Relaxed structures from a DFT study of these cases:
- tricarbonyl(trimethylenemethane)ruthenium adsorbed on a full inhibitor layer of ethanethiol (bound by EtSH → C2H5S* + ½ H2; 6.3 per nm²) on bare Ru(0001)
- the reaction Ru(tmm)(CO)3 → Ru(tmm)(CO)2* + CO* (Ru(tmm)(CO)3 = tricarbonyl(trimethylenemethane)ruthenium) at a full inhibitor layer of ethanethiol (bound by EtSH → C2H5S* + ½ H2; 6.3 per nm²) on bare Ru(0001)
- the reaction Ru(tmm)(CO)3 → C7H5O3Ru* + H* (by C-H scission; Ru(tmm)(CO)3 = tricarbonyl(trimethylenemethane)ruthenium) at a full inhibitor layer of ethanethiol (bound by EtSH → C2H5S* + ½ H2; 6.3 per nm²) on bare Ru(0001)
- the reaction [C2H5S]* + Ru(tmm)(CO)3 → [C2H5S]Ru(tmm)(CO)2* + CO (Ru(tmm)(CO)3 = tricarbonyl(trimethylenemethane)ruthenium) at a full inhibitor layer of ethanethiol (bound by EtSH → C2H5S* + ½ H2; 6.3 per nm²) on bare Ru(0001)
- tricarbonyl(trimethylenemethane)ruthenium adsorbed on a full inhibitor layer of ethanethiol (bound by EtSH → C2H5S* + ½ H2; 6.3 per nm²), less one molecule per cell, on bare Ru(0001)
- the reaction Ru(tmm)(CO)3 → Ru(tmm)(CO)2* + CO* (Ru(tmm)(CO)3 = tricarbonyl(trimethylenemethane)ruthenium) at a full inhibitor layer of ethanethiol (bound by EtSH → C2H5S* + ½ H2; 6.3 per nm²), less one molecule per cell, on bare Ru(0001)
- the reaction Ru(tmm)(CO)3 → C7H5O3Ru* + H* (by C-H scission; Ru(tmm)(CO)3 = tricarbonyl(trimethylenemethane)ruthenium) at a full inhibitor layer of ethanethiol (bound by EtSH → C2H5S* + ½ H2; 6.3 per nm²), less one molecule per cell, on bare Ru(0001)
- the reaction [C2H5S]* + Ru(tmm)(CO)3 → [C2H5S]Ru(tmm)(CO)2* + CO (Ru(tmm)(CO)3 = tricarbonyl(trimethylenemethane)ruthenium) at a full inhibitor layer of ethanethiol (bound by EtSH → C2H5S* + ½ H2; 6.3 per nm²), less one molecule per cell, on bare Ru(0001)

They can include metastable forms and reference structures, such as a clean host or a free molecule. Learned potentials proposed many of the starting structures, and made any amorphous part.

A slab (C25H51O3Ru101S9), relaxed in r2SCAN+rVV10 with the first 50 atoms held:
189
Lattice="13.485 0 0 -6.7425 11.6784 0 0 0 30" pbc="T T F"
Ru 0 1.557 6
Ru 2.697 1.557 6
Ru 5.394 1.557 6
Ru 8.091 1.557 6
Ru 10.788 1.557 6
Ru -1.349 3.893 6
Ru 1.348 3.893 6
Ru 4.045 3.893 6
Ru 6.742 3.893 6
Ru 9.439 3.893 6
Ru -2.697 6.229 6
Ru 0 6.229 6
Ru 2.697 6.229 6
Ru 5.394 6.229 6
Ru 8.091 6.229 6
Ru -4.046 8.564 6
Ru -1.349 8.564 6
Ru 1.348 8.564 6
Ru 4.045 8.564 6
Ru 6.742 8.564 6
Ru -5.394 10.9 6
Ru -2.697 10.9 6
Ru 0 10.9 6
Ru 2.697 10.9 6
Ru 5.394 10.9 6
Ru 1.348 0.779 8.126
Ru 4.045 0.779 8.126
Ru 6.742 0.779 8.126
Ru 9.439 0.779 8.126
Ru 12.136 0.779 8.126
Ru 0 3.114 8.126
Ru 2.697 3.114 8.126
Ru 5.394 3.114 8.126
Ru 8.091 3.114 8.126
Ru 10.788 3.114 8.126
Ru -1.349 5.45 8.126
Ru 1.348 5.45 8.126
Ru 4.045 5.45 8.126
Ru 6.742 5.45 8.126
Ru 9.439 5.45 8.126
Ru -2.697 7.786 8.126
Ru 0 7.786 8.126
Ru 2.697 7.786 8.126
Ru 5.394 7.786 8.126
Ru 8.091 7.786 8.126
Ru -4.046 10.121 8.126
Ru -1.349 10.121 8.126
Ru 1.348 10.121 8.126
Ru 4.045 10.121 8.126
Ru 6.742 10.121 8.126
Ru 8.112 1.542 10.249
Ru 0.002 1.555 10.197
Ru -1.368 3.906 10.228
Ru 1.355 3.891 10.196
Ru 4.048 3.886 10.22
Ru 6.737 3.89 10.243
Ru -2.69 6.235 10.224
Ru 0.004 6.239 10.231
Ru 2.694 6.233 10.234
Ru 5.412 6.237 10.242
Ru -4.05 8.553 10.226
Ru -1.333 8.563 10.239
Ru 4.056 8.571 10.218
Ru 6.738 8.572 10.249
Ru -2.689 10.894 10.215
Ru 0 10.917 10.246
Ru 2.716 10.901 10.245
Ru 10.785 1.537 10.274
Ru 2.686 1.552 10.259
Ru 5.425 1.558 10.255
Ru 9.427 3.913 10.269
Ru 8.11 6.205 10.257
Ru 1.33 8.562 10.265
Ru -5.407 10.926 10.275
Ru 5.392 10.906 10.291
Ru 0.015 3.137 12.224
Ru 4.076 0.764 12.276
Ru 9.459 0.754 12.329
Ru 5.376 3.129 12.299
Ru 8.062 3.103 12.324
Ru 10.786 3.11 12.308
Ru 2.711 3.159 12.273
Ru -1.364 5.434 12.303
Ru 1.337 5.444 12.276
Ru 4.043 5.456 12.284
Ru 6.746 5.463 12.275
Ru -2.711 7.812 12.291
Ru 2.699 7.774 12.28
Ru 5.391 7.764 12.315
Ru 8.066 7.795 12.298
Ru -4.018 10.107 12.279
Ru -1.307 10.097 12.278
Ru 1.332 10.169 12.312
Ru 6.757 0.836 12.436
Ru 6.803 10.071 12.364
Ru 1.425 0.776 12.471
Ru 12.117 0.838 12.474
Ru 9.391 5.441 12.521
Ru 4.039 10.154 12.522
Ru 0.033 7.734 12.614
S -0.03 1.875 14.042
S 3.985 3.903 14.047
S -2.592 6.405 14.049
S 3.996 8.417 14.035
C 4.897 11.264 13.956
S -0.106 9.494 14.107
S -3.847 11.536 14.089
S 9.089 3.83 14.267
S 0.568 6.108 14.324
S 7.241 8.661 14.283
C 6.416 1.224 14.397
Ru 8.431 1.475 14.737
H 6.503 5.499 14.691
O 5.481 1.28 15.129
O 5.082 11.254 15.137
H 6.424 3.821 15.245
H 2.753 6.322 15.24
H -4.163 9.37 15.322
C 1.984 11.433 15.26
H 3.253 2.205 15.437
H -1.589 2.895 15.43
H 8.998 7.658 15.394
H -0.007 3.669 15.53
C 6.81 4.808 15.491
H -1.991 9.231 15.48
C -0.532 2.715 15.616
C 3.251 3.271 15.63
H 2.225 3.644 15.601
C 8.297 4.778 15.645
H 8.738 5.772 15.642
C 1.779 6.657 15.587
H 1.758 7.746 15.57
C -4.925 8.633 15.569
H -1.321 10.854 15.59
C 2.096 0.095 15.749
H 1.722 1.11 15.716
C -1.078 9.796 15.661
H -5.513 11.112 15.735
H -1.222 7.187 15.764
O 2.241 10.441 15.794
C -2.184 6.686 15.856
C 4.299 8.504 15.863
H 5.965 7.182 15.984
H 4.908 9.398 15.981
H 4.425 6.359 16.117
H -2.915 7.403 16.221
H 10.735 1.143 16.281
H 3.333 8.689 16.315
C 9.858 1.78 16.361
H 10.136 2.834 16.355
H 6.342 5.142 16.417
C 4.963 7.264 16.387
H -1.235 4.862 16.474
H 8.593 4.257 16.558
C 7.603 1.719 16.797
H 7.288 2.759 16.812
H 10.515 4.885 16.799
C -2.069 5.49 16.767
H 3.875 0.571 16.882
H 12.912 0.972 16.904
C -0.285 2.022 16.938
H 4.957 3.132 16.94
C 3.966 3.582 16.923
C -3.717 11.567 16.923
H 1.425 5.024 16.984
C 1.445 6.115 16.964
H 0.027 8.463 16.984
C 8.027 8.742 16.987
C -0.41 9.461 16.976
H -3.33 10.551 16.971
H 6.774 1.067 17.066
H 4.053 4.651 17.112
H 7.375 9.609 17.121
H 0.375 10.171 17.227
H 0.757 2.097 17.253
H 0.475 6.465 17.318
H 7.459 7.856 17.266
C 8.896 1.427 17.429
H 5.021 7.317 17.48
H -0.898 2.51 17.701
H 3.39 3.151 17.749
H 2.2 6.447 17.684
H -4.63 8.835 17.696
H 2.474 0.077 17.849
H -1.881 5.85 17.783
H -1.166 9.497 17.768
C 9.13 0.716 18.537
H 10.137 0.422 18.812
H 8.317 0.397 19.181

A slab (C25H51O3Ru101S9), relaxed in r2SCAN+rVV10 with the first 50 atoms held:
189
Lattice="13.485 0 0 -6.7425 11.6784 0 0 0 30" pbc="T T F"
Ru 0 1.557 6
Ru 2.697 1.557 6
Ru 5.394 1.557 6
Ru 8.091 1.557 6
Ru 10.788 1.557 6
Ru -1.349 3.893 6
Ru 1.348 3.893 6
Ru 4.045 3.893 6
Ru 6.742 3.893 6
Ru 9.439 3.893 6
Ru -2.697 6.229 6
Ru 0 6.229 6
Ru 2.697 6.229 6
Ru 5.394 6.229 6
Ru 8.091 6.229 6
Ru -4.046 8.564 6
Ru -1.349 8.564 6
Ru 1.348 8.564 6
Ru 4.045 8.564 6
Ru 6.742 8.564 6
Ru -5.394 10.9 6
Ru -2.697 10.9 6
Ru 0 10.9 6
Ru 2.697 10.9 6
Ru 5.394 10.9 6
Ru 1.348 0.779 8.126
Ru 4.045 0.779 8.126
Ru 6.742 0.779 8.126
Ru 9.439 0.779 8.126
Ru 12.136 0.779 8.126
Ru 0 3.114 8.126
Ru 2.697 3.114 8.126
Ru 5.394 3.114 8.126
Ru 8.091 3.114 8.126
Ru 10.788 3.114 8.126
Ru -1.349 5.45 8.126
Ru 1.348 5.45 8.126
Ru 4.045 5.45 8.126
Ru 6.742 5.45 8.126
Ru 9.439 5.45 8.126
Ru -2.697 7.786 8.126
Ru 0 7.786 8.126
Ru 2.697 7.786 8.126
Ru 5.394 7.786 8.126
Ru 8.091 7.786 8.126
Ru -4.046 10.121 8.126
Ru -1.349 10.121 8.126
Ru 1.348 10.121 8.126
Ru 4.045 10.121 8.126
Ru 6.742 10.121 8.126
Ru -0.004 1.549 10.213
Ru 8.109 1.548 10.244
Ru -1.355 3.907 10.226
Ru 1.352 3.885 10.196
Ru 4.046 3.889 10.214
Ru 6.743 3.89 10.229
Ru 9.447 3.892 10.246
Ru -2.675 6.241 10.248
Ru 0.005 6.233 10.219
Ru 2.694 6.232 10.23
Ru 5.412 6.234 10.245
Ru 8.088 6.212 10.229
Ru -4.037 8.562 10.237
Ru 4.068 8.576 10.238
Ru 6.743 8.569 10.245
Ru -2.691 10.894 10.22
Ru 0.002 10.92 10.249
Ru 2.677 1.547 10.259
Ru 10.784 1.53 10.283
Ru 5.426 1.559 10.253
Ru -1.336 8.558 10.26
Ru 1.328 8.566 10.263
Ru -5.412 10.926 10.29
Ru 2.713 10.911 10.273
Ru 5.4 10.909 10.282
Ru 0.01 3.147 12.237
Ru 4.068 0.767 12.271
Ru 5.367 3.113 12.289
Ru 10.781 3.105 12.283
Ru 2.703 3.156 12.268
Ru 8.133 3.16 12.322
Ru -1.371 5.444 12.326
Ru 1.343 5.441 12.264
Ru 6.766 5.416 12.316
Ru 4.045 5.454 12.284
Ru 9.443 5.456 12.297
Ru -2.706 7.8 12.33
Ru 2.707 7.765 12.271
Ru 5.394 7.753 12.318
Ru 8.096 7.781 12.272
Ru -4.016 10.113 12.296
Ru -1.318 10.116 12.292
Ru 1.357 10.161 12.311
Ru 6.706 0.825 12.44
Ru 9.432 0.781 12.355
Ru 6.805 10.06 12.44
Ru 1.41 0.802 12.524
Ru 12.123 0.83 12.455
Ru 4.04 10.107 12.453
Ru 0.054 7.769 12.56
C 5.355 10.983 13.803
S 3.974 3.878 14.024
S -0.075 1.897 14.062
S -2.739 6.23 14.098
S 3.987 8.393 14.053
S -0.107 9.478 14.093
S -3.848 11.602 14.087
S 0.56 6.166 14.268
S 7.372 8.579 14.266
S 7.253 4.152 14.376
C 6.34 1.021 14.472
Ru 8.211 1.801 14.55
C 8.942 0.129 14.829
O 5.424 10.964 15.006
H 8.231 6.183 15.096
O 5.513 0.784 15.284
H 10.33 3.333 15.279
H 2.705 6.185 15.29
H -4.185 9.565 15.345
O 2.579 10.872 15.402
H 1.882 7.736 15.503
H 3.598 2.247 15.634
H -1.206 3.248 15.572
C 8.073 5.238 15.604
C 1.765 6.656 15.574
H -4.299 7.843 15.562
C -4.872 8.765 15.605
H -1.887 9.286 15.614
H 10.656 1.624 15.655
C 9.907 2.414 15.689
C 3.441 3.32 15.696
H 2.373 3.54 15.72
H 5.615 8.288 15.713
C -0.826 9.067 15.744
C 2.186 0.234 15.779
H 1.9 1.279 15.755
C -0.321 2.646 15.752
H -1.142 5.887 15.798
H -0.697 7.99 15.826
C 4.548 8.093 15.802
H -5.475 11.324 15.777
H 0.52 3.332 15.852
H 9.02 4.79 15.87
C -2.228 5.836 15.866
H 4.41 7.014 15.896
H -2.498 4.79 15.989
H 6.245 5.866 16.567
H 12.409 0.841 16.687
C 7.939 1.715 16.72
H 5.229 3.606 16.831
C 7.192 5.391 16.825
H -0.373 10.89 16.807
C -0.496 1.725 16.944
C 4.185 3.905 16.866
H 4.134 4.994 16.888
H -2.586 7.718 16.916
C -0.208 9.818 16.9
H 4.204 9.922 16.882
H -3.2 10.617 16.884
C -3.637 11.614 16.943
H 3.927 0.646 17.004
H 8.019 0.676 17.042
C 9.166 2.512 16.976
H 1.11 5.154 17.006
C 1.314 6.227 16.957
C -2.757 6.649 17.027
H 2.87 8.778 17.025
C 3.952 8.868 16.951
C 7.933 8.939 16.951
H 0.866 9.641 16.965
H 7.299 9.828 16.977
H 7 2.137 17.086
H 9.668 6.486 17.209
H 7.299 8.083 17.18
H 6.998 4.43 17.294
H 0.412 6.753 17.277
H 0.457 1.404 17.361
H 7.695 6.01 17.573
H -1.041 2.268 17.722
H 2.098 6.448 17.687
H -4.808 9.023 17.748
H 3.749 3.528 17.796
H -0.669 9.478 17.833
H -2.222 6.322 17.925
H 4.384 8.463 17.873
H -4.216 11.665 17.87
C 9.448 3.282 18.031
H 10.348 3.887 18.068
H 8.781 3.335 18.886

A slab (C18H45Ru100S9), relaxed in r2SCAN+rVV10 with the first 50 atoms held:
172
Lattice="13.485 0 0 -6.7425 11.6784 0 0 0 25" pbc="T T F"
Ru 0 1.557 6
Ru 2.697 1.557 6
Ru 5.394 1.557 6
Ru 8.091 1.557 6
Ru 10.788 1.557 6
Ru -1.349 3.893 6
Ru 1.348 3.893 6
Ru 4.045 3.893 6
Ru 6.742 3.893 6
Ru 9.439 3.893 6
Ru -2.697 6.229 6
Ru 0 6.229 6
Ru 2.697 6.229 6
Ru 5.394 6.229 6
Ru 8.091 6.229 6
Ru -4.046 8.564 6
Ru -1.349 8.564 6
Ru 1.348 8.564 6
Ru 4.045 8.564 6
Ru 6.742 8.564 6
Ru -5.394 10.9 6
Ru -2.697 10.9 6
Ru 0 10.9 6
Ru 2.697 10.9 6
Ru 5.394 10.9 6
Ru 1.348 0.779 8.126
Ru 4.045 0.779 8.126
Ru 6.742 0.779 8.126
Ru 9.439 0.779 8.126
Ru 12.136 0.779 8.126
Ru 0 3.114 8.126
Ru 2.697 3.114 8.126
Ru 5.394 3.114 8.126
Ru 8.091 3.114 8.126
Ru 10.788 3.114 8.126
Ru -1.349 5.45 8.126
Ru 1.348 5.45 8.126
Ru 4.045 5.45 8.126
Ru 6.742 5.45 8.126
Ru 9.439 5.45 8.126
Ru -2.697 7.786 8.126
Ru 0 7.786 8.126
Ru 2.697 7.786 8.126
Ru 5.394 7.786 8.126
Ru 8.091 7.786 8.126
Ru -4.046 10.121 8.126
Ru -1.349 10.121 8.126
Ru 1.348 10.121 8.126
Ru 4.045 10.121 8.126
Ru 6.742 10.121 8.126
Ru 8.103 1.542 10.236
Ru -0.003 1.557 10.217
Ru 5.421 1.565 10.235
Ru -1.345 3.906 10.239
Ru 1.354 3.883 10.222
Ru 4.055 3.889 10.229
Ru 6.748 3.896 10.243
Ru -2.677 6.238 10.249
Ru 0.007 6.238 10.246
Ru 2.694 6.233 10.234
Ru 8.093 6.217 10.242
Ru 4.056 8.573 10.24
Ru -2.697 10.896 10.228
Ru 0.001 10.901 10.239
Ru 2.711 10.915 10.231
Ru 2.684 1.549 10.272
Ru 10.784 1.546 10.253
Ru 9.438 3.884 10.255
Ru 5.414 6.233 10.257
Ru -4.037 8.561 10.262
Ru -1.339 8.557 10.253
Ru 1.334 8.557 10.268
Ru 6.749 8.56 10.253
Ru -5.395 10.923 10.281
Ru 5.411 10.906 10.265
Ru 4.097 0.767 12.294
Ru 6.762 0.791 12.276
Ru 9.444 0.793 12.298
Ru 12.083 0.773 12.34
Ru -0.004 3.133 12.276
Ru 2.682 3.142 12.296
Ru 5.38 3.102 12.32
Ru 8.1 3.09 12.329
Ru 10.775 3.09 12.281
Ru -1.372 5.437 12.328
Ru 1.35 5.446 12.288
Ru 4.042 5.447 12.292
Ru 6.792 5.43 12.343
Ru 9.443 5.443 12.306
Ru -2.702 7.791 12.343
Ru 2.715 7.774 12.293
Ru 5.389 7.784 12.326
Ru 8.074 7.793 12.313
Ru -4.02 10.11 12.303
Ru -1.308 10.129 12.285
Ru 6.782 10.081 12.345
Ru 1.351 10.2 12.318
Ru 4.037 10.165 12.308
Ru 1.393 0.769 12.512
Ru 0.038 7.749 12.6
S -0.218 1.729 14.027
S 3.977 3.93 14.011
S 4.018 8.652 14.008
S 2.95 0.005 14.11
S -2.733 6.213 14.094
S -0.023 9.581 14.057
S 7.221 4.019 14.255
S 0.631 6.204 14.317
S 7.278 8.704 14.293
H 9.452 4.053 15.085
H 6.141 0.495 15.311
H 2.788 6.459 15.343
H -4.204 9.629 15.333
H 1.84 7.938 15.439
H -4.391 7.896 15.534
H 3.305 11.013 15.511
H 2.328 1.776 15.565
H -0.744 3.44 15.584
C 8.496 4.222 15.571
H 4.841 6.096 15.594
C 1.805 6.86 15.578
C -4.916 8.846 15.597
C 2.419 0.704 15.745
H 10.841 1.759 15.671
C -0.581 2.373 15.737
H 1.023 11.654 15.742
C -2.207 5.825 15.849
H -1.121 5.79 15.759
C 4.24 9.099 15.788
H 5.279 9.431 15.832
C -0.443 10.072 15.784
H 1.425 0.285 15.91
C 4.021 4.105 15.857
H 8.447 5.257 15.923
H -1.521 9.922 15.874
H -2.576 4.82 16.046
C -0.032 11.518 15.977
H 2.97 4.213 16.134
H 4.392 3.15 16.234
H 2.247 9.803 16.237
C 3.27 10.176 16.213
C 11.71 1.662 16.328
H 0.325 2.234 16.328
H 8.354 2.199 16.288
C 4.864 5.283 16.323
H 5.907 4.999 16.436
H 4.138 8.18 16.367
H 11.915 0.597 16.45
H 0.078 9.388 16.458
H 4.352 0.817 16.697
C 8.255 3.214 16.678
H -2.374 7.826 16.656
C 3.368 0.388 16.877
C -2.63 6.799 16.924
H 6.54 0.149 17.012
C 1.338 6.49 16.974
C 7.936 9.053 16.959
H 7.393 10 17.01
H -3.26 10.99 17.014
H 7.255 3.312 17.109
H 1.218 5.409 17.087
H -3.699 6.755 17.136
H 0.376 6.953 17.206
H 7.229 8.252 17.191
H 3.521 10.541 17.213
H 11.46 2.083 17.306
H 4.492 5.657 17.282
H 8.986 3.344 17.483
H 2.062 6.83 17.721
H -4.783 9.065 17.741
H 2.98 0.803 17.811
H -2.1 6.55 17.849

A slab (C18H45Ru100S9), relaxed in r2SCAN+rVV10 with the first 50 atoms held:
172
Lattice="13.485 0 0 -6.7425 11.6784 0 0 0 25" pbc="T T F"
Ru 0 1.557 6
Ru 2.697 1.557 6
Ru 5.394 1.557 6
Ru 8.091 1.557 6
Ru 10.788 1.557 6
Ru -1.349 3.893 6
Ru 1.348 3.893 6
Ru 4.045 3.893 6
Ru 6.742 3.893 6
Ru 9.439 3.893 6
Ru -2.697 6.229 6
Ru 0 6.229 6
Ru 2.697 6.229 6
Ru 5.394 6.229 6
Ru 8.091 6.229 6
Ru -4.046 8.564 6
Ru -1.349 8.564 6
Ru 1.348 8.564 6
Ru 4.045 8.564 6
Ru 6.742 8.564 6
Ru -5.394 10.9 6
Ru -2.697 10.9 6
Ru 0 10.9 6
Ru 2.697 10.9 6
Ru 5.394 10.9 6
Ru 1.348 0.779 8.126
Ru 4.045 0.779 8.126
Ru 6.742 0.779 8.126
Ru 9.439 0.779 8.126
Ru 12.136 0.779 8.126
Ru 0 3.114 8.126
Ru 2.697 3.114 8.126
Ru 5.394 3.114 8.126
Ru 8.091 3.114 8.126
Ru 10.788 3.114 8.126
Ru -1.349 5.45 8.126
Ru 1.348 5.45 8.126
Ru 4.045 5.45 8.126
Ru 6.742 5.45 8.126
Ru 9.439 5.45 8.126
Ru -2.697 7.786 8.126
Ru 0 7.786 8.126
Ru 2.697 7.786 8.126
Ru 5.394 7.786 8.126
Ru 8.091 7.786 8.126
Ru -4.046 10.121 8.126
Ru -1.349 10.121 8.126
Ru 1.348 10.121 8.126
Ru 4.045 10.121 8.126
Ru 6.742 10.121 8.126
Ru 10.791 1.541 10.244
Ru -0.008 1.56 10.236
Ru 8.086 1.565 10.238
Ru -1.345 3.894 10.247
Ru 1.35 3.889 10.227
Ru 4.048 3.887 10.238
Ru 6.737 3.894 10.228
Ru -2.697 6.228 10.227
Ru 0 6.222 10.243
Ru -4.038 8.564 10.233
Ru 4.039 8.563 10.24
Ru 6.741 8.554 10.236
Ru -2.703 10.9 10.247
Ru -0.005 10.902 10.24
Ru 2.702 10.887 10.248
Ru 5.392 10.897 10.247
Ru 2.693 1.557 10.256
Ru 5.394 1.569 10.254
Ru 9.428 3.898 10.256
Ru 2.703 6.238 10.263
Ru 5.375 6.239 10.26
Ru 8.092 6.221 10.251
Ru -1.356 8.566 10.25
Ru 1.372 8.551 10.284
Ru -5.393 10.895 10.264
Ru 1.336 0.786 12.308
Ru 4.004 0.763 12.327
Ru 6.727 0.795 12.313
Ru 9.442 0.787 12.309
Ru 12.125 0.765 12.309
Ru 2.704 3.121 12.312
Ru 5.406 3.119 12.324
Ru 8.089 3.114 12.335
Ru 10.775 3.11 12.295
Ru 0 3.151 12.303
Ru -1.353 5.44 12.307
Ru 6.768 5.427 12.273
Ru 1.324 5.453 12.292
Ru 4.075 5.461 12.339
Ru 9.403 5.456 12.332
Ru -2.697 7.791 12.308
Ru -0.017 7.779 12.312
Ru 5.436 7.768 12.315
Ru 8.101 7.78 12.297
Ru -4.028 10.142 12.328
Ru -1.346 10.114 12.308
Ru 1.346 10.149 12.301
Ru 4.04 10.137 12.322
Ru 6.739 10.113 12.31
Ru 2.714 7.809 12.593
S -0.142 1.659 14.025
S 4.049 3.824 14.042
S -2.664 6.244 14.019
S -0.032 10.943 14.022
S 9.395 2.296 14.075
S 1.266 6.816 14.103
S 6.841 8.437 14.074
S 3.748 9.049 14.346
S -3.337 11.219 14.302
H 2.484 10.839 15.307
H 2.041 1.168 15.446
H 1.372 4.218 15.432
H 1.621 9.307 15.42
H -5.498 11.266 15.37
C 2.186 0.096 15.581
H 11.249 0.391 15.582
H 4.57 2.174 15.647
H -1.474 2.806 15.603
C 2.585 9.786 15.572
C -0.785 1.967 15.733
H 7.659 2.096 15.684
H 2.938 6.174 15.669
H 7.156 6.715 15.683
H 5.474 7.302 15.655
C 6.522 7.603 15.7
C 8.724 2.306 15.8
C 4.329 3.232 15.774
H 6.323 4.03 15.776
H 8.622 4.456 15.836
C 1.856 6.285 15.778
C -2.32 6.543 15.804
H -1.367 7.076 15.8
H -3.683 8.205 15.828
C -0.36 11.075 15.842
H 5.633 0.186 15.911
H -1.736 9.438 15.863
C 1.172 4.994 16.174
H 0.09 5.122 16.228
C 12.017 0.734 16.279
H 9.201 1.478 16.33
H 0.065 2.286 16.341
H 3.38 3.324 16.305
H -2.18 5.563 16.266
H 0.571 11.416 16.298
C 5.445 4.017 16.426
C -3.434 7.338 16.446
H -0.107 8.994 16.392
C -0.867 9.776 16.426
H 5.987 11.597 16.412
C 8.988 3.64 16.463
H 1.64 7.104 16.467
H 10.058 3.788 16.617
H 5.146 5.052 16.603
H 9.153 6.73 16.552
H 6.128 9.382 16.835
C 6.797 8.522 16.868
H 7.823 8.889 16.86
C 3.103 9.596 16.984
C -4.035 11.45 16.969
H 4.026 10.154 17.147
H -3.826 10.385 17.08
H 3.629 0.317 17.188
H 11.556 0.949 17.249
H 1.526 4.665 17.157
H 3.312 8.545 17.197
H 5.724 3.569 17.384
H 8.492 3.692 17.436
H -3.136 7.687 17.439
H -1.161 9.923 17.47
H 1.965 0.052 17.723
H 2.365 9.949 17.713
H 6.628 7.997 17.814
